Relaxed point defects in Ba2Si5N8 (Pmn21)

Each is one defect in a periodic cell, named by the atoms that it adds and removes. Nearby atoms may have rearranged, and its site needn't be the most stable one. Unless it was free, the lattice is the bulk crystal's, which may come from another functional.

One interstitial Li atom (Ba16LiN64Si40, atomic moments summing to 0.5 μB), loosely relaxed in r2SCAN:
121
Lattice="0 6.9675 -9.3863 0 6.9675 9.3863 11.567 6.9675 0" pbc="T T T"
N 5.785 11.046 -8.462
Si 7.236 11.591 -7.602
N 10.05 13.26 -7.525
N 2.893 8.389 -6.278
Ba 5.792 7.994 -5.958
N 4.363 10.818 -5.985
N 7.212 10.822 -5.987
N 10.142 10.814 -5.993
Ba 11.559 14.961 -5.958
Si 2.893 9.889 -5.561
Si 8.676 9.885 -5.556
Si 11.561 11.166 -4.959
Ba 2.892 6.197 -4.862
Si 5.792 11.158 -4.948
Ba 8.677 13.092 -4.687
N 5.785 12.721 -4.386
N 11.536 12.737 -4.427
N 2.892 9.888 -3.782
N 8.68 9.893 -3.771
N 0.001 2.973 -3.711
N 5.789 9.939 -3.708
N 11.563 16.906 -3.708
Si 5.799 6.611 -2.939
N 1.366 7.632 -2.893
N 4.419 7.632 -2.893
Si 1.449 9.305 -2.927
Si 4.336 9.305 -2.928
Si 7.238 9.317 -2.914
Si 10.118 9.319 -2.909
Si 5.779 13.571 -2.904
Si 11.553 13.579 -2.939
Si 10.114 16.284 -2.914
N 7.168 7.641 -2.837
N 7.148 14.606 -2.82
N 10.184 14.608 -2.837
Ba 2.893 5.603 -1.859
N 5.811 5.564 -1.566
N 11.54 12.532 -1.566
N 0.021 12.532 -1.525
N 5.764 12.532 -1.525
N 1.454 3.105 -1.285
N 1.467 10.037 -1.29
N 4.318 10.037 -1.29
N 7.25 10.074 -1.295
N 10.101 10.075 -1.286
N 7.251 17.043 -1.286
N 10.102 17.041 -1.295
Ba 2.892 12.904 -1.232
Ba 8.68 12.918 -1.249
Si 0.004 10.996 -0.867
Si 5.78 10.996 -0.867
Si 11.559 11.023 -0.863
Si 2.892 2.797 -0.266
Si 2.892 9.695 -0.256
Si 8.669 9.74 -0.258
Si 8.682 16.708 -0.258
Ba 0.043 7.746 -0.017
Ba 5.74 7.745 -0.017
Ba 11.55 7.801 -0.004
Ba 5.801 14.77 -0.004
N 8.676 8.179 0.312
N 8.675 15.147 0.312
N 2.892 15.174 0.285
Li 2.888 6.018 0.444
N 2.892 8.122 0.358
N 0 4.078 0.925
N 2.892 4.088 0.939
N 0.002 11.005 0.919
N 5.782 11.005 0.919
N 2.892 10.934 0.981
N 8.675 10.969 0.982
N 8.677 17.937 0.982
Si 2.893 14.309 1.74
Si 1.419 4.634 1.813
Si 4.366 4.634 1.812
Si 8.676 7.325 1.79
Si 1.443 11.58 1.763
Si 4.342 11.58 1.763
Si 7.223 11.582 1.777
Si 10.115 11.591 1.784
N 1.529 13.264 1.818
N 4.256 13.264 1.818
Si 8.675 14.293 1.791
Si 10.128 18.549 1.777
N 1.548 6.316 1.946
N 4.237 6.317 1.945
N 7.301 6.3 1.877
Si 2.893 7.425 1.939
N 7.302 13.26 1.862
N 10.051 13.268 1.876
N 8.685 8.351 3.179
N 8.668 15.318 3.179
N 2.893 8.391 3.298
N 1.422 3.85 3.401
N 1.429 10.844 3.399
N 4.356 10.845 3.399
N 7.209 10.813 3.393
N 10.14 10.822 3.399
Ba 5.815 7.997 3.457
Ba 11.537 14.963 3.456
Si 8.675 9.885 3.83
Si 2.892 9.95 3.878
Si 5.791 11.166 4.427
Si 11.56 11.157 4.438
Ba 8.675 13.092 4.7
Ba 2.892 6.087 4.751
N 0 5.753 4.999
N 5.816 12.737 4.959
N 8.672 9.893 5.616
N 2.892 9.945 5.658
N 5.784 9.941 5.675
Si 0.006 6.603 6.482
Si 1.442 9.315 6.479
Si 4.342 9.315 6.479
Si 7.234 9.319 6.478
N 1.38 7.638 6.554
N 4.405 7.639 6.554
N 10.203 14.606 6.566
N 4.331 10.072 8.101
Ba 8.673 12.918 8.137
Si 5.792 11.023 8.523

One interstitial B atom (BBa16N64Si40, charge +3), loosely relaxed in r2SCAN:
121
Lattice="0 6.9675 -9.3863 0 6.9675 9.3863 11.567 6.9675 0" pbc="T T T"
N 2.877 8.272 -8.777
N 5.771 11.051 -8.508
Si 7.215 11.611 -7.642
N 10.042 13.271 -7.522
Si 2.877 7.252 -7.413
N 4.342 10.829 -6.03
N 10.117 10.813 -6.006
N 7.197 10.852 -6.017
Ba 5.807 7.996 -5.934
Ba 11.508 14.965 -5.939
N 2.876 8.244 -5.753
Si 8.652 9.89 -5.579
Si 2.878 9.977 -5.611
Si 11.537 11.098 -4.986
Si 5.79 11.2 -4.995
Ba 2.878 5.622 -4.716
Ba 8.675 13.101 -4.711
N 0.023 5.709 -4.451
N 5.759 12.745 -4.401
B 2.877 8.17 -4.038
N 2.878 9.79 -3.796
N 8.653 9.866 -3.791
N 11.559 9.911 -3.716
N 5.795 10.016 -3.725
N 11.527 16.984 -3.724
N 1.558 7.74 -3.252
N 4.198 7.737 -3.25
Si 0.097 6.583 -3.013
Si 5.661 6.582 -3.013
Si 10.101 9.315 -2.924
Si 1.347 9.442 -2.912
Si 4.408 9.44 -2.913
Si 7.217 9.355 -2.918
Si 5.784 13.577 -2.9
Si 10.105 16.322 -2.918
N 6.935 7.692 -2.812
N 7.173 14.599 -2.823
N 10.39 14.66 -2.809
N 0.158 5.605 -1.6
N 5.598 5.603 -1.6
N 5.778 12.55 -1.516
N 11.545 19.518 -1.516
N 1.473 3.072 -1.281
N 1.426 10.062 -1.307
N 4.328 10.064 -1.31
N 7.257 10.096 -1.305
N 10.105 10.125 -1.327
Ba 8.696 12.927 -1.261
N 7.216 17.091 -1.327
N 10.064 17.064 -1.305
Ba 2.876 5.933 -1.185
Ba 2.876 13.01 -1.143
Si 0.026 4.06 -0.906
Si 5.806 11.03 -0.855
Si 11.515 17.997 -0.855
Si 2.878 9.746 -0.273
Si 8.688 9.772 -0.275
Si 8.634 16.739 -0.275
Si 2.877 2.773 -0.206
Ba 5.828 7.808 0.011
Ba 11.539 7.814 0.018
Ba 5.781 14.783 0.019
Ba 11.493 14.776 0.016
N 2.879 8.19 0.277
N 8.698 8.206 0.29
N 8.624 15.173 0.29
N 2.877 10.981 0.95
N 5.773 11.017 0.914
N 11.551 11.052 0.878
N 11.549 17.985 0.913
N 2.878 4.049 0.966
N 8.661 10.993 0.96
N 8.66 17.96 0.96
Si 1.417 4.652 1.734
Si 4.338 4.653 1.734
Si 10.107 11.611 1.745
N 1.489 6.318 1.802
N 4.266 6.318 1.802
N 7.294 6.323 1.823
Si 2.878 7.313 1.751
Si 8.679 7.341 1.769
Si 1.419 11.543 1.782
Si 4.335 11.543 1.781
Si 7.217 11.595 1.768
N 10.028 13.29 1.825
Si 8.643 14.307 1.769
Si 10.104 18.562 1.768
N 7.279 13.271 1.865
N 1.504 13.221 1.993
N 4.249 13.221 1.993
N 2.878 8.271 3.165
N 8.679 8.358 3.16
N 8.641 15.324 3.16
N 1.413 3.863 3.357
Ba 5.786 7.976 3.428
N 1.401 10.714 3.367
N 4.353 10.713 3.365
N 7.205 10.813 3.38
N 10.125 10.853 3.37
Ba 11.537 14.945 3.427
Si 2.877 9.777 3.802
Si 8.671 9.891 3.807
Si 5.785 11.097 4.4
Si 11.533 11.2 4.391
Ba 2.877 6.182 4.732
Ba 8.647 13.097 4.68
N 5.731 12.675 4.937
N 11.561 12.746 4.986
N 2.878 9.831 5.59
N 8.669 9.866 5.596
N 5.764 9.91 5.671
Si 1.436 9.292 6.478
Si 4.319 9.292 6.478
Si 7.221 9.314 6.462
Si 11.538 13.577 6.487
N 1.355 7.62 6.598
N 4.401 7.62 6.601
N 10.15 14.6 6.564
N 4.28 10.04 8.105
Ba 8.627 12.928 8.123
Si 5.728 11.026 8.481

One interstitial B atom (BBa16N64Si40, charge +1), loosely relaxed in r2SCAN:
121
Lattice="0 6.9675 -9.3863 0 6.9675 9.3863 11.567 6.9675 0" pbc="T T T"
N 5.742 11.022 -8.455
Si 7.197 11.579 -7.613
N 10.033 13.293 -7.567
N 2.994 8.287 -6.187
Ba 0.001 7.991 -5.989
N 4.366 10.802 -5.984
N 7.198 10.825 -5.992
N 10.142 10.885 -5.991
Ba 5.827 7.969 -5.924
Si 2.955 9.812 -5.53
Si 8.663 9.935 -5.549
Si 0.001 4.282 -4.947
Si 5.779 11.14 -4.946
Ba 2.916 6.14 -4.667
Ba 8.653 13.103 -4.663
N 0.001 5.826 -4.392
N 5.781 12.701 -4.371
N 2.921 9.858 -3.753
N 8.661 9.928 -3.776
N 0.001 3.032 -3.721
N 5.778 9.916 -3.699
N 0.001 9.989 -3.729
Si 10.106 9.333 -2.957
Si 0.001 6.635 -2.894
Si 5.805 6.592 -2.891
Si 1.448 9.339 -2.929
Si 4.342 9.287 -2.882
Si 7.235 9.319 -2.908
Si 5.764 13.56 -2.891
Si 10.12 16.307 -2.929
N 4.426 7.609 -2.784
N 7.175 7.634 -2.836
N 1.374 7.658 -2.795
N 7.143 14.576 -2.784
N 10.195 14.626 -2.795
N 0.001 12.504 -1.776
N 0 5.563 -1.53
N 5.831 5.562 -1.509
N 5.737 12.53 -1.509
N 1.473 3.076 -1.336
N 4.317 10.03 -1.252
N 10.095 10.043 -1.335
N 1.468 10.093 -1.303
N 7.251 10.081 -1.291
Ba 8.665 12.888 -1.252
N 7.251 16.998 -1.251
N 10.101 17.061 -1.303
Ba 2.904 5.922 -1.249
Ba 2.888 12.925 -1.242
Si 0.001 4.001 -0.918
Si 0.001 11.036 -0.945
Si 5.782 10.997 -0.848
Si 2.881 2.788 -0.261
Si 8.686 9.756 -0.261
Si 2.864 9.732 -0.243
Si 8.704 16.7 -0.243
Ba 0.001 0.799 -0.08
Ba 0.001 7.842 -0.068
Ba 5.76 7.791 0.019
Ba 5.806 14.759 0.019
N 8.658 8.197 0.315
N 2.908 15.164 0.315
N 2.753 8.165 0.36
N 8.814 15.132 0.36
N 0 3.922 0.837
N 5.826 11.022 0.932
N 0.001 11.087 0.865
N 2.826 4.027 0.978
N 2.904 10.963 0.99
N 8.741 10.995 0.978
N 8.664 17.931 0.989
Si 4.281 4.602 1.788
N 7.262 6.287 1.834
Si 8.634 7.321 1.781
Si 1.454 11.621 1.754
Si 4.371 11.58 1.773
Si 7.287 11.569 1.788
N 1.535 13.292 1.819
N 4.306 13.255 1.834
Si 2.934 14.288 1.781
Si 10.114 18.588 1.754
Si 1.32 4.501 1.862
N 4.127 6.283 1.899
Si 2.796 7.352 1.862
Si 10.248 11.468 1.862
N 7.441 13.251 1.9
Si 8.773 14.319 1.862
N 1.355 6.26 2.115
N 10.214 13.228 2.115
B 0.001 5.86 2.857
N 8.573 8.286 3.199
N 2.839 8.388 3.213
N 8.729 15.355 3.214
N 1.49 3.671 3.409
Ba 0.001 8.432 3.403
N 10.078 10.638 3.409
N 4.37 10.825 3.394
N 7.202 10.802 3.403
N 1.427 10.885 3.395
Ba 5.738 7.969 3.462
Si 2.906 9.935 3.837
Si 8.612 9.811 3.857
Si 0.001 4.129 4.252
Si 5.789 11.14 4.441
N 0.001 5.823 4.621
Ba 2.925 6.077 4.695
Ba 8.645 13.043 4.698
N 5.788 12.701 5.015
N 2.907 9.929 5.61
N 8.647 9.857 5.633
N 5.79 9.916 5.687
Si 0.001 6.646 6.28
N 1.374 7.647 6.41
Si 1.462 9.333 6.429
N 10.195 14.615 6.41
N 4.393 7.634 6.55
Si 4.333 9.318 6.478
Si 7.226 9.288 6.504
N 4.317 10.081 8.095
Ba 8.681 12.924 8.142
Si 5.786 10.997 8.538

One interstitial B atom (BBa16N64Si40, charge +2, atomic moments summing to 0.5 μB), loosely relaxed in r2SCAN:
121
Lattice="0 6.9675 -9.3863 0 6.9675 9.3863 11.567 6.9675 0" pbc="T T T"
N 5.749 11.027 -8.455
Si 7.203 11.58 -7.61
N 10.036 13.294 -7.58
N 2.966 8.307 -6.202
Ba 0 7.965 -5.992
N 4.355 10.805 -5.983
N 7.194 10.82 -5.991
N 10.14 10.894 -5.99
Ba 5.819 7.98 -5.928
Si 2.935 9.825 -5.534
Si 8.662 9.939 -5.545
Si 0.001 4.292 -4.942
Si 5.775 11.14 -4.944
Ba 2.912 6.152 -4.681
Ba 8.656 13.119 -4.682
N 0.001 5.832 -4.387
N 5.78 12.703 -4.375
N 2.908 9.86 -3.759
N 8.659 9.934 -3.771
N 0.001 3.037 -3.719
N 5.771 9.918 -3.699
N 0.001 9.967 -3.699
Si 10.106 9.337 -2.958
Si 0.001 6.631 -2.887
Si 5.802 6.593 -2.894
Si 1.458 9.322 -2.91
Si 4.337 9.287 -2.886
Si 7.229 9.317 -2.913
Si 5.766 13.56 -2.895
Si 10.11 16.29 -2.91
N 1.376 7.648 -2.78
N 4.421 7.608 -2.792
N 7.172 7.634 -2.839
N 7.148 14.576 -2.792
N 10.193 14.616 -2.78
N 0 12.49 -1.809
N 0 5.56 -1.521
N 5.833 5.557 -1.515
N 5.735 12.525 -1.515
N 1.467 3.073 -1.324
Ba 2.907 5.926 -1.257
N 4.31 10.023 -1.25
N 10.101 10.04 -1.324
N 1.467 10.087 -1.297
N 7.245 10.079 -1.296
Ba 2.884 12.914 -1.25
Ba 8.661 12.893 -1.258
N 7.258 16.99 -1.25
N 10.101 17.054 -1.297
Si 0 4.007 -0.903
Si 0 11.034 -0.95
Si 5.774 10.994 -0.851
Si 2.894 2.773 -0.28
Si 8.674 9.74 -0.28
Si 2.861 9.726 -0.235
Si 8.708 16.693 -0.235
Ba 0 0.773 -0.097
Ba 0 7.831 -0.08
Ba 5.759 7.785 0.016
Ba 5.81 14.752 0.016
N 8.65 8.189 0.306
N 2.918 15.157 0.306
N 2.736 8.157 0.372
N 8.832 15.124 0.372
N 0 3.962 0.884
N 5.819 11.027 0.931
N 0.001 11.085 0.861
N 2.858 4.017 0.961
N 2.903 10.96 0.994
N 8.71 10.985 0.961
N 8.665 17.927 0.993
Si 1.452 11.623 1.75
Si 10.116 18.59 1.749
Si 1.405 4.477 1.813
Si 4.304 4.606 1.793
N 7.267 6.289 1.85
Si 8.639 7.322 1.777
Si 10.163 11.445 1.812
Si 4.365 11.58 1.777
Si 7.264 11.573 1.792
N 1.532 13.294 1.807
N 4.301 13.257 1.849
Si 2.929 14.29 1.777
N 4.116 6.281 1.908
Si 2.791 7.348 1.871
N 7.452 13.248 1.908
Si 8.777 14.316 1.872
N 1.333 6.216 2.151
N 10.236 13.184 2.151
B 0.001 5.98 2.934
N 8.603 8.307 3.184
N 2.821 8.388 3.218
N 8.749 15.355 3.218
N 1.444 3.695 3.39
Ba 0 8.508 3.375
N 10.123 10.663 3.39
N 4.374 10.82 3.396
N 7.213 10.805 3.403
N 1.428 10.894 3.397
Ba 5.751 7.982 3.457
Si 2.907 9.939 3.841
Si 8.633 9.825 3.852
Si 0 4.085 4.337
Si 5.793 11.14 4.442
N 0 5.808 4.581
Ba 2.935 6.087 4.712
Ba 8.632 13.058 4.709
N 5.788 12.703 5.011
N 2.909 9.934 5.615
N 8.66 9.861 5.627
N 5.798 9.918 5.687
Si 0.001 6.655 6.271
N 1.373 7.649 6.397
Si 1.462 9.337 6.428
N 10.195 14.617 6.397
N 4.397 7.634 6.546
Si 4.339 9.318 6.473
Si 7.232 9.287 6.5
N 4.323 10.079 8.09
Ba 8.685 12.914 8.137
Si 5.794 10.993 8.535

One interstitial Mg atom (Ba16MgN64Si40, charge +2), loosely relaxed in r2SCAN:
121
Lattice="0 6.9675 -9.3863 0 6.9675 9.3863 11.567 6.9675 0" pbc="T T T"
N 5.776 11.01 -8.468
Si 7.228 11.575 -7.607
N 10.034 13.248 -7.511
N 2.759 8.433 -6.263
N 4.377 10.817 -5.986
N 7.218 10.807 -5.989
N 10.151 10.81 -5.993
Ba 5.832 7.988 -5.927
Ba 11.423 14.78 -5.771
Si 8.688 9.874 -5.559
Si 2.939 9.935 -5.485
Si 0.003 4.157 -4.951
Si 5.806 11.152 -4.946
Ba 2.899 6.128 -4.676
Ba 8.623 13.049 -4.668
N 5.791 12.712 -4.376
N 0.012 5.688 -4.314
N 2.905 9.888 -3.752
N 8.691 9.874 -3.773
N 0.005 2.928 -3.723
N 0.018 9.918 -3.729
N 5.801 9.927 -3.712
Si 0.006 6.582 -2.858
Si 5.79 6.609 -2.91
Si 1.455 9.305 -2.907
Si 4.361 9.322 -2.902
Si 7.25 9.31 -2.912
Si 10.127 9.289 -2.918
Si 5.793 13.576 -2.898
N 10.205 14.59 -2.859
Si 10.123 16.275 -2.922
N 1.378 7.624 -2.821
N 4.415 7.642 -2.843
N 7.167 7.631 -2.828
N 7.165 14.604 -2.822
N 0.013 12.519 -1.566
N 0.002 5.586 -1.454
N 5.778 5.579 -1.524
N 5.793 12.561 -1.508
N 1.48 3.124 -1.336
N 10.128 10.046 -1.285
N 1.48 10.081 -1.302
N 4.335 10.104 -1.306
N 7.265 10.08 -1.296
N 7.258 17.047 -1.299
N 10.109 17.036 -1.305
Ba 2.915 6.012 -1.231
Ba 2.902 12.931 -1.243
Ba 8.689 12.903 -1.234
Si 0.015 4.026 -0.878
Si 0.007 11.003 -0.881
Si 5.801 11.023 -0.867
Si 2.916 2.83 -0.363
Si 8.682 9.733 -0.261
Si 2.917 9.784 -0.276
Si 8.683 16.709 -0.266
Ba 11.428 7.671 -0.067
Ba 5.809 7.82 0.001
Ba 5.842 14.785 0.002
Ba 11.56 14.831 -0.001
N 2.957 8.232 0.301
N 8.67 8.169 0.312
N 8.685 15.147 0.308
N 2.713 15.26 0.388
N 0.002 11.028 0.905
N 5.794 11.028 0.917
N 0.077 4.001 0.956
N 2.859 4.03 0.979
N 2.899 11.008 0.97
N 8.696 10.953 0.981
N 8.675 17.929 0.977
Mg 1.594 2.477 1.761
Si 4.356 4.633 1.784
Si 1.45 4.844 1.762
N 1.497 6.467 1.821
Si 8.658 7.312 1.794
Si 2.935 7.412 1.782
Si 1.439 11.58 1.777
Si 4.357 11.6 1.769
Si 7.242 11.579 1.777
Si 10.131 11.563 1.788
N 10.08 13.242 1.844
N 4.284 13.301 1.834
Si 2.889 14.242 1.794
Si 8.699 14.28 1.783
Si 10.121 18.537 1.776
N 4.24 6.3 1.875
N 7.285 6.286 1.87
N 1.502 13.269 1.894
N 7.321 13.259 1.862
N 8.668 8.335 3.183
N 2.94 8.387 3.181
N 8.691 15.306 3.172
N 1.455 3.899 3.343
N 1.429 10.825 3.392
N 7.221 10.82 3.392
N 10.158 10.791 3.388
N 4.363 10.866 3.39
Ba 5.804 7.995 3.453
Ba 11.557 14.981 3.455
Si 2.909 9.919 3.825
Si 8.676 9.875 3.826
Si 0 4.174 4.42
Si 5.797 11.162 4.423
Ba 2.925 6.175 4.705
Ba 8.686 13.08 4.693
N 0.027 5.74 4.964
N 5.789 12.722 4.998
N 2.904 9.895 5.605
N 8.687 9.884 5.608
N 5.795 9.932 5.661
Si 0.016 6.588 6.443
Si 1.46 9.299 6.444
Si 4.35 9.313 6.443
N 1.389 7.621 6.54
Si 7.244 9.315 6.465
N 4.415 7.637 6.564
N 10.204 14.575 6.56
N 4.342 10.068 8.076
Ba 8.642 12.877 8.12
Si 5.801 11.018 8.518

One interstitial Mg atom (Ba16MgN64Si40), relaxed in r2SCAN:
121
Lattice="0 6.9675 -9.3863 0 6.9675 9.3863 11.567 6.9675 0" pbc="T T T"
N 5.76 10.994 -8.475
Si 7.209 11.569 -7.615
N 9.965 13.22 -7.498
N 2.845 8.41 -6.258
Ba 5.8 7.996 -5.961
N 4.374 10.821 -5.987
N 7.21 10.817 -5.99
N 10.145 10.796 -5.991
Ba 11.371 14.819 -5.847
Si 8.674 9.876 -5.556
Si 2.94 9.911 -5.5
Si 5.798 11.159 -4.95
Si 0.003 4.158 -4.949
Ba 2.859 6.129 -4.687
Ba 8.662 13.049 -4.649
N 5.774 12.72 -4.384
N 0.023 5.694 -4.338
N 2.894 9.887 -3.757
N 8.678 9.88 -3.772
N 0.005 9.917 -3.728
N 5.789 9.929 -3.718
N 11.562 9.903 -3.713
Si 0.001 6.586 -2.884
Si 5.785 6.61 -2.916
Si 1.443 9.299 -2.915
Si 4.348 9.318 -2.909
Si 7.237 9.311 -2.917
Si 10.118 9.289 -2.919
Si 5.785 13.576 -2.902
Si 10.118 16.27 -2.919
N 1.375 7.622 -2.827
N 4.412 7.642 -2.823
N 7.161 7.634 -2.833
N 7.16 14.601 -2.838
N 10.201 14.593 -2.786
N 0.039 12.496 -1.59
N 0.009 5.574 -1.493
N 5.786 5.579 -1.529
N 5.792 12.557 -1.513
N 1.468 3.095 -1.316
Ba 2.9 5.966 -1.274
N 1.466 10.052 -1.297
N 4.323 10.096 -1.31
N 7.248 10.077 -1.3
N 10.106 10.051 -1.287
Ba 2.868 12.926 -1.259
Ba 8.678 12.895 -1.253
N 7.246 17.036 -1.305
N 10.094 17.042 -1.306
Si 0.004 4.031 -0.874
Si 0.004 10.996 -0.886
Si 5.786 11.02 -0.87
Si 2.918 2.791 -0.352
Si 8.665 9.731 -0.262
Si 2.905 9.755 -0.28
Si 8.67 16.699 -0.272
Ba 11.387 7.675 0.003
Ba 5.787 7.815 -0.002
Ba 5.792 14.785 0.01
Ba 11.547 14.807 0
N 2.947 8.197 0.288
N 8.622 8.165 0.309
N 8.683 15.138 0.302
N 2.891 15.194 0.334
N 0.038 4.113 0.924
N 5.783 11.012 0.914
N 11.552 17.982 0.904
N 2.841 4.002 0.98
N 2.894 10.965 0.97
N 8.681 10.96 0.976
N 8.654 17.913 0.975
Mg 1.531 2.409 1.766
Si 4.336 4.614 1.779
Si 1.433 4.823 1.757
N 7.237 6.278 1.85
N 1.493 6.448 1.844
Si 8.608 7.3 1.788
Si 2.922 7.391 1.78
Si 1.436 11.551 1.774
Si 4.342 11.58 1.77
Si 7.226 11.581 1.77
Si 10.118 11.583 1.781
N 7.298 13.259 1.85
Si 2.882 14.228 1.781
Si 8.671 14.286 1.786
Si 10.101 18.521 1.777
N 4.228 6.281 1.868
N 1.524 13.217 1.9
N 4.278 13.267 1.855
N 10.045 13.258 1.884
N 8.601 8.331 3.174
N 2.935 8.372 3.179
N 8.66 15.312 3.173
N 1.456 3.899 3.349
Ba 5.783 7.989 3.442
N 1.416 10.792 3.391
N 4.355 10.842 3.392
N 7.209 10.829 3.39
N 10.141 10.79 3.379
Ba 11.549 14.984 3.45
Si 2.9 9.902 3.828
Si 8.658 9.872 3.815
Si 11.56 11.136 4.411
Si 5.784 11.168 4.42
Ba 2.907 6.149 4.71
Ba 8.682 13.075 4.693
N 0.004 5.738 4.952
N 5.782 12.731 4.987
N 2.892 9.889 5.608
N 8.681 9.873 5.601
N 5.79 9.936 5.658
Si 0.007 6.585 6.441
Si 4.342 9.318 6.443
N 1.381 7.617 6.506
Si 1.446 9.293 6.451
Si 7.235 9.31 6.458
N 10.194 14.578 6.519
N 4.415 7.645 6.563
N 4.329 10.089 8.06
Ba 8.666 12.875 8.092
Si 5.792 11.016 8.51

One interstitial Mg atom (Ba16MgN64Si40, charge +1, atomic moments summing to 0.5 μB), loosely relaxed in r2SCAN:
121
Lattice="0 6.9675 -9.3863 0 6.9675 9.3863 11.567 6.9675 0" pbc="T T T"
N 5.777 11.002 -8.47
Si 7.226 11.576 -7.608
N 10.008 13.236 -7.511
N 2.828 8.426 -6.258
N 4.383 10.826 -5.982
N 7.221 10.817 -5.986
N 10.154 10.804 -5.99
Ba 5.814 7.976 -5.928
Ba 11.404 14.803 -5.779
Si 8.686 9.877 -5.556
Si 2.943 9.928 -5.5
Si 0.01 4.155 -4.947
Si 5.808 11.16 -4.946
Ba 2.873 6.146 -4.693
Ba 8.65 13.068 -4.672
N 5.797 12.717 -4.37
N 0.031 5.678 -4.311
N 2.906 9.895 -3.757
N 8.69 9.884 -3.771
N 0.005 2.925 -3.719
N 0.016 9.925 -3.723
N 5.802 9.931 -3.714
Si 0.009 6.588 -2.87
Si 5.793 6.614 -2.908
Si 1.456 9.308 -2.912
Si 4.358 9.325 -2.907
Si 7.25 9.317 -2.911
Si 10.127 9.29 -2.917
Si 5.793 13.581 -2.893
Si 10.125 16.277 -2.918
N 1.38 7.629 -2.825
N 4.417 7.645 -2.842
N 7.168 7.639 -2.826
N 7.167 14.608 -2.827
N 10.205 14.594 -2.823
N 0.027 12.496 -1.587
N 0.006 5.591 -1.474
N 5.788 5.585 -1.522
N 5.793 12.562 -1.508
N 1.48 3.119 -1.321
N 1.482 10.067 -1.297
N 4.337 10.101 -1.307
N 7.264 10.087 -1.297
N 10.123 10.055 -1.287
N 10.106 17.037 -1.301
N 7.258 17.05 -1.301
Ba 2.912 6.005 -1.248
Ba 2.884 12.95 -1.233
Ba 8.687 12.917 -1.234
Si 0.015 4.041 -0.872
Si 0.012 10.997 -0.882
Si 5.8 11.025 -0.866
Si 2.921 2.816 -0.346
Si 8.683 9.738 -0.26
Si 2.918 9.768 -0.277
Si 8.681 16.706 -0.267
Ba 11.419 7.669 -0.057
Ba 5.805 7.812 -0.006
Ba 5.815 14.776 -0.003
Ba 11.561 14.809 0.005
N 2.961 8.215 0.299
N 8.646 8.175 0.313
N 8.68 15.147 0.311
N 2.814 15.235 0.37
N 0.062 4.099 0.93
N 0.003 11.018 0.907
N 5.795 11.016 0.918
N 2.859 4.022 0.983
N 2.906 10.983 0.972
N 8.694 10.965 0.978
N 8.671 17.923 0.978
Mg 1.515 2.428 1.769
Si 4.354 4.624 1.785
Si 1.449 4.832 1.761
N 1.508 6.458 1.842
Si 8.647 7.312 1.792
Si 2.939 7.401 1.785
Si 1.447 11.563 1.78
Si 4.357 11.592 1.771
Si 7.238 11.583 1.775
Si 10.135 11.58 1.784
N 4.293 13.286 1.835
Si 2.898 14.244 1.793
Si 8.686 14.287 1.789
Si 10.121 18.532 1.777
N 4.245 6.292 1.868
N 7.272 6.287 1.86
N 1.537 13.235 1.905
N 7.31 13.262 1.858
N 10.062 13.258 1.869
N 8.635 8.337 3.181
N 2.956 8.38 3.184
N 8.674 15.312 3.175
N 1.462 3.907 3.352
N 1.428 10.8 3.394
N 7.218 10.826 3.393
N 10.151 10.802 3.387
N 4.362 10.859 3.396
Ba 5.798 7.985 3.452
Ba 11.561 14.97 3.453
Si 2.911 9.909 3.831
Si 8.673 9.878 3.82
Si 0.002 4.176 4.415
Si 5.795 11.168 4.424
Ba 2.917 6.175 4.702
Ba 8.687 13.087 4.686
N 0.027 5.742 4.96
N 5.794 12.725 5.003
N 2.901 9.896 5.61
N 8.688 9.884 5.606
N 5.795 9.935 5.661
Si 0.015 6.586 6.444
Si 4.348 9.32 6.448
N 1.388 7.621 6.532
Si 1.457 9.299 6.455
Si 7.245 9.318 6.464
N 10.199 14.575 6.523
N 4.418 7.644 6.565
N 4.34 10.085 8.072
Ba 8.663 12.896 8.12
Si 5.8 11.021 8.516
